Relaxed structures from a DFT study of these cases:
- (cyclopentadienyl)tris(dimethylamido)hafnium adsorbed on a full inhibitor layer of isopropanol (bound by iPrOH + OH* → C3H7O* + H2O; 5.0 per nm²) on amorphous HfO2 with 6.7 OH per nm²
- the reaction [C3H7O]* + HfCp(NMe2)3 → NMe2* + [C3H7O]Hf(C5H5)(NMe2)2 (HfCp(NMe2)3 = (cyclopentadienyl)tris(dimethylamido)hafnium) at a full inhibitor layer of isopropanol (bound by iPrOH + OH* → C3H7O* + H2O; 5.0 per nm²) on amorphous HfO2 with 6.7 OH per nm²
- the reaction O-H* + HfCp(NMe2)3 → O-Hf(C5H5)(NMe2)2* + HNMe2 (HfCp(NMe2)3 = (cyclopentadienyl)tris(dimethylamido)hafnium) at a full inhibitor layer of isopropanol (bound by iPrOH + OH* → C3H7O* + H2O; 5.0 per nm²) on amorphous HfO2 with 6.7 OH per nm²
- (cyclopentadienyl)tris(dimethylamido)hafnium adsorbed on a full inhibitor layer of isopropanol (bound by iPrOH + OH* → C3H7O* + H2O; 5.0 per nm²), less one molecule per cell, on amorphous HfO2 with 6.7 OH per nm²
- the reaction [C3H7O]* + HfCp(NMe2)3 → NMe2* + [C3H7O]Hf(C5H5)(NMe2)2 (HfCp(NMe2)3 = (cyclopentadienyl)tris(dimethylamido)hafnium) at a full inhibitor layer of isopropanol (bound by iPrOH + OH* → C3H7O* + H2O; 5.0 per nm²), less one molecule per cell, on amorphous HfO2 with 6.7 OH per nm²
- the reaction O-H* + HfCp(NMe2)3 → O-Hf(C5H5)(NMe2)2* + HNMe2 (HfCp(NMe2)3 = (cyclopentadienyl)tris(dimethylamido)hafnium) at a full inhibitor layer of isopropanol (bound by iPrOH + OH* → C3H7O* + H2O; 5.0 per nm²), less one molecule per cell, on amorphous HfO2 with 6.7 OH per nm²

They can include metastable forms and reference structures, such as a clean host or a free molecule. Learned potentials proposed many of the starting structures, and made any amorphous part.

A slab (C29H73Hf29N3O63), relaxed in r2SCAN+rVV10 with the first 49 atoms held:
197
Lattice="11.0452 0 0 -0.3012 10.8186 0 0 0 35" pbc="T T F"
H 3.936 6.808 6
O 4.147 7.473 6.655
H 0.503 1.544 7.021
H 2.618 3.776 7.005
O 1.034 0.885 7.479
O 1.971 3.436 7.627
H 6.892 8.544 7.691
O 1.544 9.102 7.869
O 9.528 8.735 8.066
Hf 3.057 7.979 8.209
H 4.377 10.627 8.22
O 2.018 6.307 8.3
O 4.565 9.685 8.311
O 6.901 8.257 8.61
Hf -0.088 9.996 8.559
O 10.165 4.413 8.75
Hf 2.333 1.742 8.914
O 4.261 1.958 8.916
Hf 1.026 4.792 8.981
H 6.879 6.044 8.958
O 9.872 0.572 9.287
O 6.962 5.309 9.578
O 7.571 2.533 9.751
Hf 8.725 8.243 9.782
O 1.72 0.124 9.932
Hf 5.617 9.168 10.042
O 1.548 3.061 10.13
Hf 8.717 4.309 10.109
O 3.958 7.954 10.117
Hf 5.618 2.347 10.356
O 9.403 6.454 10.389
O 10.53 9.066 10.431
O 5.564 0.263 10.567
Hf 8.797 1.012 10.78
O 7.66 9.826 10.836
O 0.983 5.385 10.872
O 5.046 4.194 10.951
O 6.887 7.56 10.973
O 9.74 2.813 11.216
Hf 6.206 5.764 11.69
O 1.466 8.172 11.661
Hf 0.733 10.249 11.7
Hf -0.152 6.857 11.828
Hf 0.517 3.438 11.92
O 7.726 4.499 11.956
O 4.279 2.079 12.061
O 6.846 1.814 12.203
Hf 3.387 7.977 12.179
O 5.192 9.052 12.168
O 9.953 0.173 12.265
O 0.98 1.479 12.339
O 4.164 6.111 12.333
O 10.267 5.026 12.55
O 2.799 10.198 12.56
Hf 5.141 0.294 12.656
Hf 4.025 4.006 12.765
O 9.398 8.111 12.793
Hf 7.36 8.642 12.777
O 2.087 3.886 13.169
O 6.76 6.83 13.469
O 6.693 10.427 13.507
Hf 7.437 3.126 13.602
O 5.748 4.25 13.651
O 0.448 9.919 13.724
O 0.427 6.84 13.841
Hf 10.767 1.067 13.978
O -0.079 3.146 14.195
O 3.045 8.128 14.233
O 8.838 1.746 14.3
Hf 10.242 5.126 14.521
O 4.44 0.105 14.582
Hf 10.156 8.602 14.716
O 8.284 4.693 14.839
Hf 2.235 10.112 14.785
O 7.895 8.683 14.921
O 6.502 1.833 15.024
H 5.646 5.06 14.984
O 1.53 1.226 15.077
O 3.217 5.177 15.053
Hf 7.88 0.149 15.151
Hf 1.852 3.339 15.169
O 3.844 2.831 15.33
Hf 1.935 6.789 15.293
O 9.594 10.505 15.375
Hf 7.531 6.583 15.466
O 9.56 6.81 15.501
O 0.756 5.05 15.75
O 0.98 8.591 15.799
O 5.779 5.474 15.897
H 5.302 8.445 15.969
Hf 4.905 1.369 16.119
O 3.001 10.808 16.774
O 6.262 10.79 16.78
H 7.88 3.314 16.89
Hf 4.129 4.721 16.911
H 10.638 3.418 17.144
O 2.862 6.52 17.119
C 5.311 8.578 17.059
H 7.37 9.105 17.192
H 0.255 10.638 17.206
O 2.336 3.587 17.286
H 4.332 8.979 17.323
O 5.276 2.918 17.541
O 7.725 6.688 17.463
H 5.448 7.609 17.535
H 9.796 8.41 17.496
C 6.404 9.529 17.486
H 7.831 1.722 17.706
H 2.319 1.446 17.825
C 7.723 2.801 17.84
H 9.6 5.913 17.8
C 2.529 0.378 17.933
H 2.822 6.96 17.968
H 0.25 2.077 18.105
C 0.08 3.156 18.084
H 1.081 9.38 18.127
C 0.916 10.455 18.053
H 1.161 4.993 18.221
C 1.372 3.919 18.301
C 8.877 6.594 18.278
C 6.385 3.16 18.448
H 8.497 3.119 18.535
C 9.565 7.941 18.453
H 6.388 4.236 18.625
O 4.561 5.375 18.723
H 10.429 3.405 18.885
H 10.511 7.814 18.985
H 8.939 8.626 19.03
C 6.461 9.737 18.983
H 0.415 10.79 18.965
C 3.355 0.174 19.188
H 4.271 0.763 19.161
H 7.241 10.453 19.249
H 3.414 7.875 19.311
H 3.311 9.939 19.308
H 5.509 10.088 19.38
H 5.631 6.89 19.54
H 6.696 8.783 19.46
H 6.218 1.372 19.641
H 8.057 5.046 19.563
C 8.528 6.025 19.647
C 1.94 3.606 19.674
H 1.992 2.527 19.837
C 6.152 2.452 19.766
H 2.938 4.027 19.782
C 4.784 6.242 19.803
H 10.029 1.037 20.016
H 2.791 0.483 20.073
C 3.573 7.129 20.094
H 5.173 2.706 20.175
H 2.67 6.521 20.21
H 7.842 6.691 20.178
H 9.434 5.921 20.253
H 6.919 2.739 20.491
H 1.296 4.026 20.45
H 10.415 9.665 20.701
H 1.012 9.031 20.822
C 9.57 1.328 20.949
H 6.04 4.849 20.891
H 3.721 7.691 21.019
H 10.149 3.473 21.135
C 5.163 5.47 21.062
H 4.34 4.827 21.387
C 0.097 9.248 21.395
C 9.624 2.617 21.53
H 8.271 10.273 21.635
C 8.794 0.499 21.799
H 10.752 8.281 21.752
H 5.39 6.167 21.873
H 3.204 2.714 22.007
N 0.361 10.15 22.491
H 2.933 1.065 22.587
H 1.611 4.484 22.627
C 8.898 2.579 22.743
C 2.811 2.118 22.844
C 8.38 1.27 22.904
H 2.309 9.4 22.851
Hf 10.913 1.107 23.119
N 1.421 2.427 23.113
H 8.757 3.402 23.429
C 1.26 3.828 23.439
C 1.356 9.565 23.378
H 0.212 4.071 23.638
H 7.785 0.925 23.737
H 3.445 2.333 23.718
H 1.024 8.589 23.765
H 1.554 10.213 24.235
H 1.834 4.099 24.338
H 9.119 9.986 24.787
N 10.725 0.782 25.128
C 9.545 10.56 25.615
H 0.977 2.263 25.842
H 9.009 0.144 26.209
C 0.297 1.499 26.22
H 10.085 9.849 26.259
H 0.877 0.822 26.868
H 10.597 1.992 26.864

A slab (C29H73Hf29N3O63), relaxed in r2SCAN+rVV10 with the first 49 atoms held:
197
Lattice="11.0452 0 0 -0.3012 10.8186 0 0 0 35" pbc="T T F"
H 3.936 6.808 6
O 4.147 7.473 6.655
H 0.503 1.544 7.021
H 2.618 3.776 7.005
O 1.034 0.885 7.479
O 1.971 3.436 7.627
H 6.892 8.544 7.691
O 1.544 9.102 7.869
O 9.528 8.735 8.066
Hf 3.057 7.979 8.209
H 4.377 10.627 8.22
O 2.018 6.307 8.3
O 4.565 9.685 8.311
O 6.901 8.257 8.61
Hf -0.088 9.996 8.559
O 10.165 4.413 8.75
Hf 2.333 1.742 8.914
O 4.261 1.958 8.916
Hf 1.026 4.792 8.981
H 6.879 6.044 8.958
O 9.872 0.572 9.287
O 6.962 5.309 9.578
O 7.571 2.533 9.751
Hf 8.725 8.243 9.782
O 1.72 0.124 9.932
Hf 5.617 9.168 10.042
O 1.548 3.061 10.13
Hf 8.717 4.309 10.109
O 3.958 7.954 10.117
Hf 5.618 2.347 10.356
O 9.403 6.454 10.389
O 10.53 9.066 10.431
O 5.564 0.263 10.567
Hf 8.797 1.012 10.78
O 7.66 9.826 10.836
O 0.983 5.385 10.872
O 5.046 4.194 10.951
O 6.887 7.56 10.973
O 9.74 2.813 11.216
Hf 6.206 5.764 11.69
O 1.466 8.172 11.661
Hf 0.733 10.249 11.7
Hf -0.152 6.857 11.828
Hf 0.517 3.438 11.92
O 7.726 4.499 11.956
O 4.279 2.079 12.061
O 6.846 1.814 12.203
Hf 3.387 7.977 12.179
O 5.192 9.052 12.168
O 9.952 0.172 12.266
O 0.978 1.478 12.339
O 4.163 6.111 12.332
O 10.268 5.025 12.55
O 2.8 10.198 12.56
Hf 5.136 0.293 12.657
Hf 4.021 4.011 12.757
O 9.397 8.11 12.791
Hf 7.359 8.643 12.776
O 2.087 3.871 13.173
O 6.757 6.831 13.467
O 6.69 10.427 13.508
Hf 7.434 3.123 13.604
O 5.741 4.241 13.651
O 0.449 9.919 13.725
O 0.429 6.84 13.84
Hf 10.767 1.067 13.979
O -0.08 3.146 14.201
O 3.047 8.127 14.233
O 8.836 1.744 14.299
Hf 10.241 5.125 14.52
O 4.434 0.11 14.588
Hf 10.157 8.601 14.714
O 8.282 4.692 14.835
Hf 2.231 10.114 14.791
O 7.896 8.683 14.919
O 6.5 1.829 15.028
H 5.646 5.054 14.974
O 3.216 5.168 15.045
O 1.533 1.225 15.079
Hf 7.881 0.146 15.15
Hf 1.851 3.343 15.178
Hf 1.94 6.787 15.293
O 3.841 2.833 15.383
O 9.595 10.503 15.375
Hf 7.529 6.58 15.462
O 9.557 6.81 15.495
O 0.755 5.054 15.75
O 0.981 8.587 15.799
O 5.779 5.468 15.888
H 5.332 8.436 15.933
Hf 4.91 1.357 16.133
O 2.991 10.804 16.79
O 6.262 10.776 16.778
H 7.908 3.284 16.905
Hf 4.139 4.704 16.906
C 5.317 8.563 17.023
O 2.876 6.512 17.116
H 10.629 3.452 17.173
H 7.371 9.097 17.205
H 0.235 10.578 17.229
O 2.324 3.612 17.301
H 4.332 8.966 17.267
O 7.727 6.669 17.46
H 5.44 7.592 17.499
H 9.755 8.428 17.491
C 6.398 9.513 17.481
O 5.292 2.902 17.556
H 7.823 1.682 17.697
H 2.261 1.438 17.804
C 7.738 2.76 17.846
H 9.62 5.92 17.757
C 2.501 0.379 17.937
H 2.852 6.961 17.961
C 0.073 3.206 18.117
H 1.11 9.35 18.146
C 0.909 10.419 18.071
H 0.237 2.127 18.154
H 1.148 5.046 18.197
C 1.364 3.976 18.307
C 8.892 6.578 18.257
C 9.551 7.937 18.443
H 8.519 3.046 18.549
C 6.405 3.135 18.458
H 6.417 4.21 18.634
O 4.604 5.372 18.704
H 10.426 3.469 18.918
H 10.507 7.83 18.961
H 8.909 8.593 19.036
C 6.418 9.717 18.98
H 0.4 10.743 18.984
C 3.32 0.225 19.204
H 4.231 0.823 19.169
H 3.597 7.926 19.23
H 7.192 10.431 19.268
H 3.283 9.997 19.363
H 5.456 10.067 19.352
H 8.075 5.014 19.516
H 5.759 6.834 19.496
H 6.641 8.762 19.461
C 8.575 5.976 19.619
H 6.214 1.348 19.651
C 1.952 3.712 19.682
C 6.174 2.428 19.778
H 2.118 2.643 19.827
H 2.909 4.219 19.795
C 4.875 6.242 19.771
C 3.715 7.201 20.039
H 2.742 0.553 20.073
H 5.207 2.703 20.202
H 9.497 5.823 20.189
H 2.783 6.645 20.174
H 7.926 6.64 20.197
H 9.524 10.281 20.335
H 0.204 1.734 20.46
H 6.958 2.697 20.492
H 1.269 4.064 20.46
H 6.066 4.818 20.889
H 3.894 7.783 20.947
C 5.21 5.472 21.043
H 0.562 9.065 21.037
C 9.692 0.258 21.052
C 10.438 1.458 21.113
H 10.504 7.709 21.337
H 4.362 4.861 21.365
H 5.454 6.169 21.849
C 0.274 8.305 21.773
H 1.14 7.638 21.898
H 3.12 2.179 21.989
C 8.742 0.281 22.104
C 9.955 2.22 22.203
H 3.477 10.703 22.231
H 7.726 10.32 22.325
H 10.317 3.188 22.519
H 1.617 2.761 22.727
C 8.907 1.491 22.814
C 2.445 2.062 22.852
N 1.97 0.699 22.981
N -0.106 8.906 23.035
C 2.799 10.611 23.095
Hf 0.019 0.108 23.175
H 2.46 9.577 23.162
H 8.342 1.803 23.678
H 3.012 2.373 23.743
H 9.798 7.249 23.695
H 3.698 0.014 23.993
C 10.631 7.893 24.019
H 0.45 7.232 24.195
H 10.361 8.354 24.969
H 8.404 10.509 25.074
N 10.715 0.312 25.171
H 1.608 0.935 25.677
C 9.429 0.082 25.793
C 0.636 0.775 26.147
H 9.009 1.002 26.229
H 0.321 1.721 26.614
H 9.208 10.166 26.608
H 0.764 0.043 26.958

A slab (C18H50Hf28O63), relaxed in r2SCAN+rVV10 with the first 49 atoms held:
159
Lattice="11.0452 0 0 -0.3012 10.8186 0 0 0 30" pbc="T T F"
H 3.936 6.808 6
O 4.147 7.473 6.655
H 0.503 1.544 7.021
H 2.618 3.776 7.005
O 1.034 0.885 7.479
O 1.971 3.436 7.627
H 6.892 8.544 7.691
O 1.544 9.102 7.87
O 9.528 8.735 8.066
Hf 3.057 7.979 8.209
H 4.377 10.627 8.22
O 2.018 6.307 8.3
O 4.565 9.685 8.312
O 6.901 8.257 8.61
Hf -0.088 9.996 8.559
O 10.165 4.413 8.75
Hf 2.333 1.742 8.914
O 4.261 1.958 8.916
Hf 1.026 4.792 8.981
H 6.879 6.044 8.958
O 9.872 0.572 9.287
O 6.962 5.309 9.578
O 7.571 2.533 9.751
Hf 8.725 8.243 9.782
O 1.72 0.124 9.932
Hf 5.617 9.168 10.042
O 1.548 3.061 10.13
Hf 8.717 4.309 10.109
O 3.958 7.954 10.117
Hf 5.618 2.347 10.356
O 9.403 6.454 10.389
O 10.53 9.066 10.431
O 5.564 0.263 10.567
Hf 8.797 1.012 10.78
O 7.66 9.826 10.836
O 0.983 5.385 10.872
O 5.046 4.194 10.951
O 6.887 7.56 10.973
O 9.74 2.813 11.216
Hf 6.206 5.764 11.69
O 1.466 8.172 11.661
Hf 0.733 10.249 11.7
Hf -0.152 6.857 11.828
Hf 0.517 3.438 11.92
O 7.726 4.499 11.956
O 4.279 2.079 12.061
O 6.846 1.814 12.203
Hf 3.387 7.977 12.179
O 5.192 9.052 12.168
O 9.951 0.174 12.266
O 0.979 1.479 12.339
O 4.162 6.111 12.332
O 10.268 5.025 12.551
O 2.799 10.198 12.56
Hf 5.141 0.294 12.656
Hf 4.023 4.008 12.764
O 9.399 8.11 12.792
Hf 7.361 8.642 12.776
O 2.086 3.88 13.174
O 6.761 6.832 13.468
O 6.693 10.427 13.507
Hf 7.436 3.128 13.599
O 5.746 4.25 13.65
O 0.448 9.919 13.724
O 0.43 6.837 13.842
Hf 10.767 1.068 13.98
O -0.079 3.146 14.2
O 3.044 8.126 14.234
O 8.837 1.748 14.3
Hf 10.243 5.125 14.523
O 4.44 0.104 14.582
Hf 10.156 8.604 14.716
O 8.283 4.697 14.834
Hf 2.232 10.112 14.786
O 7.897 8.685 14.918
O 6.497 1.831 15.014
H 5.65 5.065 14.978
Hf 7.881 0.151 15.149
O 1.529 1.225 15.081
O 3.214 5.176 15.052
Hf 1.849 3.34 15.178
O 3.841 2.833 15.34
Hf 1.934 6.789 15.296
O 9.595 10.506 15.376
Hf 7.534 6.588 15.466
O 9.562 6.812 15.499
O 0.752 5.047 15.761
O 0.979 8.593 15.799
O 5.781 5.479 15.892
H 5.323 8.462 15.954
Hf 4.906 1.367 16.116
H 7.868 3.331 16.798
O 3 10.803 16.77
O 6.272 10.802 16.785
Hf 4.133 4.721 16.905
C 5.327 8.587 17.045
O 2.865 6.519 17.121
H 10.641 3.41 17.229
H 7.385 9.117 17.184
O 2.342 3.588 17.302
H 4.347 8.988 17.306
H 0.268 10.553 17.289
O 5.296 2.923 17.526
O 7.735 6.699 17.462
H 5.46 7.615 17.515
H 9.832 8.405 17.512
C 6.418 9.536 17.482
H 7.884 1.76 17.652
H 2.29 1.424 17.819
C 7.752 2.839 17.763
H 9.607 5.916 17.796
C 2.543 0.367 17.941
H 2.83 6.959 17.97
C 0.964 10.395 18.113
H 0.281 2.074 18.178
C 0.106 3.151 18.158
H 1.176 4.997 18.244
H 1.175 9.327 18.173
C 1.397 3.926 18.336
C 8.886 6.596 18.279
C 6.423 3.181 18.402
H 8.54 3.198 18.421
C 9.579 7.939 18.465
H 6.418 4.256 18.578
O 4.59 5.38 18.707
H 10.478 3.398 18.98
H 10.515 7.808 19.015
H 8.949 8.629 19.031
C 6.478 9.731 18.981
H 0.476 10.707 19.041
H 4.326 0.817 19.081
C 3.419 0.219 19.168
H 3.535 7.917 19.247
H 3.393 9.992 19.314
H 7.276 10.425 19.252
H 6.694 8.769 19.45
H 5.536 10.1 19.381
H 8.028 5.059 19.543
H 5.717 6.864 19.5
H 6.298 1.391 19.595
C 8.533 6.018 19.642
C 6.231 2.47 19.724
C 1.998 3.639 19.702
H 2.986 4.086 19.789
C 4.846 6.254 19.775
H 2.085 2.564 19.864
H 2.892 0.554 20.064
C 3.67 7.19 20.051
H 5.263 2.718 20.162
H 9.439 5.873 20.238
H 2.748 6.617 20.189
H 7.873 6.696 20.19
H 7.015 2.766 20.427
H 1.355 4.049 20.485
H 6.056 4.839 20.88
C 5.199 5.487 21.044
H 3.846 7.771 20.959
H 4.357 4.875 21.377
H 5.449 6.186 21.846

A slab (C26H67Hf29N3O63), relaxed in r2SCAN+rVV10 with the first 49 atoms held:
188
Lattice="11.0452 0 0 -0.3012 10.8186 0 0 0 35" pbc="T T F"
H 3.936 6.808 6
O 4.147 7.473 6.655
H 0.503 1.544 7.021
H 2.618 3.776 7.005
O 1.034 0.885 7.479
O 1.971 3.436 7.627
H 6.892 8.544 7.691
O 1.544 9.102 7.869
O 9.528 8.735 8.066
Hf 3.057 7.979 8.209
H 4.377 10.627 8.22
O 2.018 6.307 8.3
O 4.565 9.685 8.311
O 6.901 8.257 8.61
Hf -0.088 9.996 8.559
O 10.165 4.413 8.75
Hf 2.333 1.742 8.914
O 4.261 1.958 8.916
Hf 1.026 4.792 8.981
H 6.879 6.044 8.958
O 9.872 0.572 9.287
O 6.962 5.309 9.578
O 7.571 2.533 9.751
Hf 8.725 8.243 9.782
O 1.72 0.124 9.932
Hf 5.617 9.168 10.042
O 1.548 3.061 10.13
Hf 8.717 4.309 10.109
O 3.958 7.954 10.117
Hf 5.618 2.347 10.356
O 9.403 6.454 10.389
O 10.53 9.066 10.431
O 5.564 0.263 10.567
Hf 8.797 1.012 10.78
O 7.66 9.826 10.836
O 0.983 5.385 10.872
O 5.046 4.194 10.951
O 6.887 7.56 10.973
O 9.74 2.813 11.216
Hf 6.206 5.764 11.69
O 1.466 8.172 11.661
Hf 0.733 10.249 11.7
Hf -0.152 6.857 11.828
Hf 0.517 3.438 11.92
O 7.726 4.499 11.956
O 4.279 2.079 12.061
O 6.846 1.814 12.203
Hf 3.387 7.977 12.179
O 5.192 9.052 12.168
O 9.97 0.178 12.261
O 1 1.492 12.351
O 4.173 6.116 12.352
Hf 5.152 0.297 12.633
O 10.277 5.032 12.582
O 2.788 10.184 12.551
Hf 4.041 3.965 12.819
O 9.405 8.106 12.793
Hf 7.372 8.676 12.754
O 2.076 3.98 13.165
O 6.749 6.879 13.478
O 6.701 10.458 13.474
Hf 7.469 3.148 13.588
O 5.795 4.304 13.635
O 0.453 9.913 13.729
O 0.4 6.859 13.883
Hf 10.789 1.071 13.989
O -0.056 3.154 14.216
O 3.023 8.119 14.241
O 8.86 1.755 14.273
O 4.44 0.104 14.528
Hf 10.241 5.144 14.561
Hf 10.149 8.616 14.732
O 8.29 4.709 14.849
Hf 2.249 10.093 14.771
O 7.919 8.755 14.861
O 6.534 1.869 15.015
O 3.868 2.812 14.968
H 5.707 4.989 15.01
Hf 7.898 0.152 15.121
O 1.56 1.217 15.092
Hf 1.87 3.336 15.141
O 3.219 5.21 15.141
Hf 1.915 6.804 15.327
Hf 7.485 6.666 15.419
O 9.614 10.531 15.375
O 9.516 6.834 15.575
O 0.758 5.048 15.801
O 0.975 8.609 15.83
O 5.82 5.437 15.917
Hf 4.87 1.436 15.989
O 3.172 10.724 16.733
O 6.213 10.787 16.688
H 7.755 3.49 16.917
Hf 4.149 4.827 16.956
H 6.024 9.89 16.995
H 10.771 3.192 17.14
O 2.481 3.47 17.217
O 2.904 6.616 17.168
O 7.207 7.373 17.251
O 5.22 2.95 17.461
H 9.697 8.553 17.504
H 7.864 1.834 17.566
H 0.542 1.758 17.807
C 7.656 2.878 17.815
H 0.732 10.632 17.813
H 8.396 9.691 17.932
C 0.28 2.801 17.998
H 2.836 7.087 17.998
H 9.515 6.144 18.058
H 1.372 9.032 18.097
C 2.882 10.581 18.126
H 3.968 8.733 18.158
C 8.925 8.788 18.242
C 1.528 3.613 18.293
C 6.284 3.043 18.441
H 1.256 4.676 18.353
C 7.973 7.613 18.412
C 1.475 10.078 18.389
H 8.414 3.208 18.528
H 3.291 0.758 18.581
O 4.548 5.374 18.799
C 8.751 6.364 18.811
C 3.905 9.645 18.757
H 4.902 10.085 18.791
H 10.654 2.835 18.858
H 6.223 4.051 18.853
H 8.082 5.506 18.887
H 6.146 1.031 19.195
H 7.271 7.86 19.226
H 9.434 9.007 19.183
H 4.981 7.252 19.463
H 1.239 10.173 19.451
H 2.28 2.084 19.618
C 6.017 2.053 19.558
C 2.15 3.169 19.606
H 8.934 1.366 19.678
H 3.12 3.642 19.758
H 9.247 6.51 19.774
H 2.49 6.83 19.832
H 3.619 9.382 19.778
H 5 2.172 19.937
C 4.625 6.292 19.861
C 9.198 0.641 20.433
H 6.709 2.203 20.392
H 1.493 3.441 20.438
H 6.624 5.698 20.448
C 3.266 6.499 20.528
H 0.327 1.008 20.733
H 8.582 3.462 20.819
H 10.151 4.292 20.812
H 6.964 10.429 20.816
C 5.634 5.8 20.891
C 10.488 0.437 20.978
H 2.922 5.568 20.982
C 8.019 10.522 21.022
H 5.325 4.824 21.277
H 3.343 7.253 21.314
C 9.291 4.013 21.443
H 8.794 4.952 21.736
H 5.704 6.497 21.73
C 8.762 9.737 21.93
C 10.104 10.191 21.905
H 5.363 0.533 22.515
H 8.379 8.937 22.547
H -0.13 9.795 22.496
N 9.681 3.244 22.605
H 5.618 2.942 22.736
Hf 9.069 1.316 22.878
H 0.448 4.3 22.909
H 6.281 10.281 23.237
C 6.104 0.439 23.327
N 7.077 1.511 23.286
H 7.124 3.611 23.401
C 10.574 4.012 23.446
C 6.414 2.787 23.482
H 10.098 4.946 23.783
H 0.781 0.978 23.905
H 5.547 0.447 24.276
H 10.857 3.442 24.331
H 5.939 2.841 24.473
N 9.878 0.908 24.7
C 0.262 0.717 24.833
H 0.224 10.496 25.086
H 0.677 1.358 25.625
H 8.119 0.796 25.826
C 9.191 0.638 25.944
H 9.051 10.422 26.284
H 9.547 1.299 26.749

A slab (C26H67Hf29N3O63), relaxed in r2SCAN+rVV10 with the first 49 atoms held:
188
Lattice="11.0452 0 0 -0.3012 10.8186 0 0 0 35" pbc="T T F"
H 3.936 6.808 6
O 4.147 7.473 6.655
H 0.503 1.544 7.021
H 2.618 3.776 7.005
O 1.034 0.885 7.479
O 1.971 3.436 7.627
H 6.892 8.544 7.691
O 1.544 9.102 7.869
O 9.528 8.735 8.066
Hf 3.057 7.979 8.209
H 4.377 10.627 8.22
O 2.018 6.307 8.3
O 4.565 9.685 8.311
O 6.901 8.257 8.61
Hf -0.088 9.996 8.559
O 10.165 4.413 8.75
Hf 2.333 1.742 8.914
O 4.261 1.958 8.916
Hf 1.026 4.792 8.981
H 6.879 6.044 8.958
O 9.872 0.572 9.287
O 6.962 5.309 9.578
O 7.571 2.533 9.751
Hf 8.725 8.243 9.782
O 1.72 0.124 9.932
Hf 5.617 9.168 10.042
O 1.548 3.061 10.13
Hf 8.717 4.309 10.109
O 3.958 7.954 10.117
Hf 5.618 2.347 10.356
O 9.403 6.454 10.389
O 10.53 9.066 10.431
O 5.564 0.263 10.567
Hf 8.797 1.012 10.78
O 7.66 9.826 10.836
O 0.983 5.385 10.872
O 5.046 4.194 10.951
O 6.887 7.56 10.973
O 9.74 2.813 11.216
Hf 6.206 5.764 11.69
O 1.466 8.172 11.661
Hf 0.733 10.249 11.7
Hf -0.152 6.857 11.828
Hf 0.517 3.438 11.92
O 7.726 4.499 11.956
O 4.279 2.079 12.061
O 6.846 1.814 12.203
Hf 3.387 7.977 12.179
O 5.192 9.052 12.168
O 9.966 0.175 12.263
O 0.996 1.49 12.35
O 4.174 6.115 12.35
O 2.788 10.183 12.547
Hf 5.148 0.296 12.634
O 10.279 5.034 12.582
Hf 4.043 3.97 12.816
O 9.404 8.103 12.79
Hf 7.373 8.68 12.751
O 2.08 3.969 13.16
O 6.743 6.881 13.478
O 6.699 10.459 13.474
Hf 7.472 3.142 13.591
O 5.797 4.297 13.635
O 0.452 9.911 13.729
O 0.396 6.866 13.888
Hf 10.787 1.069 13.99
O -0.059 3.156 14.213
O 3.023 8.12 14.239
O 8.861 1.75 14.275
O 4.434 0.105 14.528
Hf 10.241 5.149 14.561
Hf 10.149 8.611 14.73
O 8.29 4.71 14.844
Hf 2.246 10.093 14.775
O 7.924 8.757 14.851
O 6.538 1.863 15.021
O 3.874 2.818 15.006
H 5.72 4.958 15.011
Hf 7.898 0.147 15.123
O 1.557 1.218 15.087
Hf 1.869 3.334 15.137
O 3.222 5.207 15.127
Hf 1.923 6.803 15.332
Hf 7.473 6.66 15.408
O 9.617 10.528 15.384
O 9.505 6.837 15.586
O 0.763 5.054 15.792
O 0.978 8.609 15.841
O 5.831 5.407 15.919
Hf 4.878 1.422 16.003
O 3.157 10.73 16.732
O 6.197 10.752 16.672
Hf 4.154 4.787 16.943
H 7.808 3.436 16.987
H 6.004 9.849 16.957
H 10.731 3.285 17.087
O 2.462 3.464 17.209
O 2.921 6.591 17.163
O 7.129 7.422 17.213
O 5.226 2.911 17.484
H 7.85 1.76 17.601
H 9.537 8.691 17.561
H 0.713 10.74 17.721
H 0.456 1.828 17.755
C 7.667 2.805 17.866
C 0.221 2.876 17.947
H 9.472 6.229 18.019
H 2.851 7.049 18.002
H 8.187 9.735 18.068
C 2.843 10.633 18.124
H 3.827 8.738 18.192
H 1.264 9.148 18.197
C 1.491 3.647 18.262
H 1.255 4.719 18.306
C 8.758 8.837 18.314
C 7.856 7.613 18.403
C 1.404 10.215 18.381
C 6.289 2.991 18.473
H 3.296 0.814 18.56
H 8.407 3.079 18.62
H 8.025 5.484 18.726
C 8.667 6.367 18.747
H 10.586 2.923 18.798
O 4.539 5.321 18.794
C 3.808 9.657 18.782
H 4.826 10.046 18.817
H 6.233 4 18.881
H 6.119 0.98 19.231
H 7.127 7.786 19.213
H 9.261 9.007 19.267
H 4.938 7.218 19.426
H 1.147 10.436 19.422
C 6.029 2.007 19.594
C 2.066 3.191 19.59
H 2.083 2.101 19.657
H 3.075 3.577 19.731
H 9.113 6.447 19.743
C 4.605 6.255 19.841
H 2.457 6.732 19.817
H 3.5 9.423 19.803
H 10.223 0.562 19.854
H 5.033 2.149 20.018
H 6.768 2.14 20.389
H 1.439 3.563 20.404
H 6.614 5.687 20.423
C 3.249 6.452 20.517
C 9.667 0.836 20.74
H 10.738 9.042 20.74
C 5.629 5.798 20.874
H 2.935 5.532 21.013
H 8.131 9.845 21.148
H 10.392 2.906 21.159
H 5.329 4.832 21.29
H 3.316 7.241 21.27
C 8.721 0.031 21.418
H 3.244 0.777 21.364
C 9.751 2.078 21.423
H 0.711 7.834 21.519
H 9.994 7.658 21.563
C -0.232 8.394 21.614
H 5.703 6.521 21.691
H 2.199 10.093 21.953
C 2.776 0.292 22.236
H 2.474 2.925 22.321
C 8.231 0.766 22.519
C 8.863 2.033 22.52
N 1.617 1.02 22.702
N 10.777 9.157 22.841
H 3.553 0.229 23.016
Hf 10.747 0.348 22.961
C 1.978 2.358 23.122
H 7.499 0.417 23.231
H 8.71 2.82 23.243
H 1.095 2.923 23.436
H 0.912 7.786 23.935
H 2.673 2.336 23.977
H 10.214 7.496 24.026
C -0.067 8.287 23.983
N 10.475 0.741 24.949
H -0.116 8.848 24.916
H 8.456 1.305 25.141
H 1.473 0.284 25.23
C 9.35 1.177 25.747
C 0.598 0.594 25.805
H 9.562 2.135 26.247
H 0.844 1.54 26.312
H 9.117 0.451 26.54
H 0.124 10.662 26.591
